Relaxed surfaces of Zr2Tb4N5 (P-3m1)

Miller indices refer to the conventional cell with roughly a = 3.4 Å, c = 16.6 Å. A slab's termination, or an adsorbate's site, needn't be the most stable one. Unless it was free, the lattice is the bulk crystal's, which may come from another functional.

A (01-14) slab (25 N, 20 Tb and 10 Zr atoms, net moment 3.1 μB), relaxed in r2SCAN:
55
Lattice="3.4115 0 0 0 20.4794 0 0 0 25.3352" pbc="T T F"
N 1.706 1.843 7.794
Tb 0 3.401 7.81
N 1.706 18.76 7.818
Tb 0 20.417 7.786
N 1.706 5.529 7.869
N 1.706 15.212 7.946
Tb 0 16.966 7.859
Zr 0 6.839 8.072
Tb 0 13.571 8.085
N 1.706 11.709 8.295
Zr 0 10.364 8.487
N 0 0.005 10.125
N 0 3.427 10.122
Tb 1.706 1.698 10.2
N 0 6.836 10.199
N 0 17.041 10.183
Tb 1.706 18.731 10.209
Tb 1.706 5.115 10.286
Tb 1.706 15.325 10.346
Zr 1.706 8.411 10.365
N 0 13.584 10.456
Zr 1.706 12.054 10.567
N 1.706 8.604 12.56
Zr 0 10.106 12.576
Tb 0 20.475 12.64
N 1.706 1.705 12.668
Tb 0 3.414 12.695
N 1.706 5.107 12.683
Tb 0 6.824 12.658
Tb 0 17.066 12.678
N 1.706 18.782 12.652
Zr 0 13.783 12.759
N 1.706 15.285 12.775
Zr 1.706 11.835 14.768
N 0 10.305 14.88
Tb 1.706 8.564 14.989
Zr 1.706 15.478 14.97
Tb 1.706 18.774 15.049
Tb 1.706 1.711 15.135
Tb 1.706 5.158 15.126
N 0 17.053 15.136
N 0 3.405 15.21
N 0 6.848 15.152
N 0 20.462 15.213
Zr 0 13.525 16.848
N 1.706 12.181 17.04
Tb 0 10.318 17.251
Zr 0 17.05 17.263
N 1.706 8.677 17.389
Tb 0 0.008 17.525
N 1.706 1.566 17.541
Tb 0 3.472 17.549
N 1.706 5.129 17.517
Tb 0 6.923 17.476
N 1.706 18.36 17.466

A (0001) slab (5 N, 4 Tb and 2 Zr atoms, net moment 1.2 μB), relaxed in r2SCAN with the first 5 atoms held:
11
Lattice="3.4115 0 0 -1.7058 2.9545 0 0 0 30.531" pbc="T T F"
N 0 0 11.954
Tb 0 1.97 13.381
N 1.706 0.985 14.84
Tb 0 0 16.217
N 0 1.97 17.792
Tb 0 0 7.748
N 0 1.97 9.014
Tb 1.706 0.985 10.565
Zr 1.706 0.985 18.96
Zr 0 1.97 21.768
N 1.706 0.985 22.233

A (01-13) slab (20 N, 16 Tb and 8 Zr atoms, net moment 4.1 μB), relaxed in r2SCAN with the first 20 atoms held:
44
Lattice="3.4115 0 0 -1.7058 18.9289 0 0 0 25.3958" pbc="T T F"
N 1.706 11.926 10.646
Tb 0 13.778 10.779
N 1.706 15.456 11.004
Tb 0 17.207 11.191
N 0 0 11.393
Tb 1.706 1.722 11.595
N 0 3.473 11.782
Tb 1.706 5.151 12.007
N 0 7.003 12.14
Zr 1.706 8.455 12.485
Zr 1.706 11.857 12.911
N 0 13.309 13.256
Tb 1.706 15.162 13.389
N 0 16.84 13.614
Tb 1.706 18.59 13.801
N 1.706 1.383 14.003
Tb 0 3.106 14.205
N 1.706 4.856 14.392
Tb 0 6.534 14.617
N 1.706 8.387 14.75
N 0 10.541 8.211
Zr 1.706 9.195 8.26
Tb 1.706 12.368 8.308
N 0 14.033 8.44
Tb 1.706 15.761 8.623
N 0 17.505 8.846
Tb 0 0.251 9.01
N 1.706 2.055 9.241
Tb 0 3.657 9.412
N 1.706 5.578 9.663
Zr 0 6.927 9.915
Zr 0 10.482 10.546
Zr 0 9.831 14.85
Zr 0 13.385 15.481
N 1.706 14.734 15.733
Tb 0 16.655 15.984
N 1.706 18.257 16.155
Tb 1.706 1.133 16.386
N 0 2.807 16.55
Tb 1.706 4.551 16.773
N 0 6.28 16.956
Tb 1.706 7.944 17.088
Zr 1.706 11.118 17.136
N 0 9.771 17.184
